Relaxed surfaces of ScTiH4 (P4/mmm)

Miller indices refer to the conventional cell with roughly a = 3.2 Å, c = 4.6 Å. A slab's termination, or an adsorbate's site, needn't be the most stable one. Unless it was free, the lattice is the bulk crystal's, which may come from another functional.

A (101) slab (32 H, 8 Sc and 8 Ti atoms, net moment 0.1 μB), relaxed in r2SCAN:
48
Lattice="6.4834 0 0 3.2417 5.6417 0 0 0 24.2821" pbc="T T F"
H 1.621 2.755 7.315
H 4.863 2.755 7.315
H 3.242 0.114 7.362
H 6.483 0.114 7.362
Ti 1.621 0.96 8.214
Ti 4.863 0.96 8.214
Sc 3.242 3.797 8.173
Sc 6.483 3.797 8.173
H 3.242 1.851 8.77
H 6.483 1.851 8.77
H 4.863 4.79 8.833
H 8.104 4.79 8.833
H 1.621 0.905 10.102
H 4.863 0.905 10.102
H 3.242 3.861 10.178
H 6.483 3.861 10.178
Sc 3.242 1.921 10.819
Sc 6.483 1.921 10.819
Ti 4.863 4.734 10.816
Ti 8.104 4.734 10.816
H 3.242 5.614 11.428
H 6.483 5.614 11.428
H 4.863 2.93 11.528
H 8.104 2.93 11.528
H 4.863 4.681 12.754
H 8.104 4.681 12.754
H 3.242 1.998 12.854
H 6.483 1.998 12.854
Sc 3.242 0.049 13.463
Sc 6.483 0.049 13.463
Ti 4.863 2.878 13.466
Ti 8.104 2.878 13.466
H 3.242 3.75 14.104
H 6.483 3.75 14.104
H 1.621 1.065 14.18
H 4.863 1.065 14.18
H 1.621 2.822 15.449
H 4.863 2.822 15.449
H 3.242 0.119 15.512
H 6.483 0.119 15.512
Ti 1.621 1.01 16.068
Ti 4.863 1.01 16.068
Sc 3.241 3.814 16.109
Sc 6.484 3.814 16.109
H 3.242 1.856 16.92
H 6.483 1.856 16.92
H 4.863 4.857 16.967
H 8.104 4.857 16.967

A (201) slab (56 H, 14 Sc and 14 Ti atoms, net moment 0.8 μB), relaxed in r2SCAN with the first 32 atoms held:
84
Lattice="6.4834 0 0 3.2417 9.7871 0 0 0 25.6055" pbc="T T F"
Ti 1.621 0.568 10.863
Ti 4.863 0.568 10.863
H 3.242 1.578 11.218
H 6.483 1.578 11.218
H 4.863 6.472 11.218
H 8.104 6.472 11.218
Sc 3.242 7.64 11.628
Sc 6.483 7.64 11.628
H 3.242 3.914 12.038
H 6.483 3.914 12.038
H 4.863 8.808 12.038
H 8.104 8.808 12.038
Ti 4.863 4.924 12.393
Ti 8.104 4.924 12.393
H 1.621 1.041 12.747
H 4.863 1.041 12.747
H 3.242 5.935 12.747
H 6.483 5.935 12.747
Sc 3.242 2.209 13.157
Sc 6.483 2.209 13.157
H 1.621 3.377 13.567
H 4.863 3.377 13.567
H 3.242 8.271 13.567
H 6.483 8.271 13.567
Ti 4.863 9.281 13.922
Ti 8.104 9.281 13.922
H 3.242 0.504 14.277
H 6.483 0.504 14.277
H 4.863 5.398 14.277
H 8.104 5.398 14.277
Sc 3.242 6.566 14.687
Sc 6.483 6.566 14.687
H 3.242 0.506 7.269
H 6.483 0.506 7.269
Ti 1.621 1.496 7.958
Ti 4.863 1.497 7.957
H 3.241 2.607 8.02
H 6.484 2.607 8.02
H 4.863 7.459 8.034
H 8.104 7.459 8.034
Sc 3.242 8.676 8.594
Sc 6.483 8.676 8.594
H 3.242 5.053 8.819
H 6.483 5.053 8.819
H 4.863 9.779 9.004
H 8.104 9.779 9.003
Ti 4.863 6.015 9.397
Ti 8.104 6.015 9.397
H 1.621 2.116 9.695
H 4.863 2.116 9.695
H 3.242 7.008 9.705
H 6.483 7.008 9.705
Sc 3.242 3.317 9.986
Sc 6.483 3.317 9.986
H 1.621 4.445 10.478
H 4.863 4.445 10.479
H 3.242 9.326 10.497
H 6.483 9.326 10.497
H 3.244 2.835 15.137
H 6.482 2.835 15.137
H 4.863 7.744 15.104
H 8.104 7.75 15.103
Ti 1.621 3.817 15.555
Ti 4.863 3.822 15.565
H 3.24 4.857 15.832
H 6.485 4.857 15.832
H 4.863 9.766 15.821
H 8.104 9.769 15.819
Sc 3.24 1.11 16.184
Sc 6.485 1.11 16.184
H 3.241 7.269 16.598
H 6.485 7.269 16.598
H 1.621 2.23 16.715
H 4.863 2.234 16.723
Ti 4.863 8.232 16.932
Ti 8.104 8.238 16.932
H 1.621 4.377 17.475
H 4.863 4.417 17.478
H 3.24 9.273 17.533
H 6.485 9.273 17.533
Sc 3.202 5.621 17.637
Sc 6.523 5.621 17.637
H 4.863 6.773 18.297
H 8.104 6.797 18.305
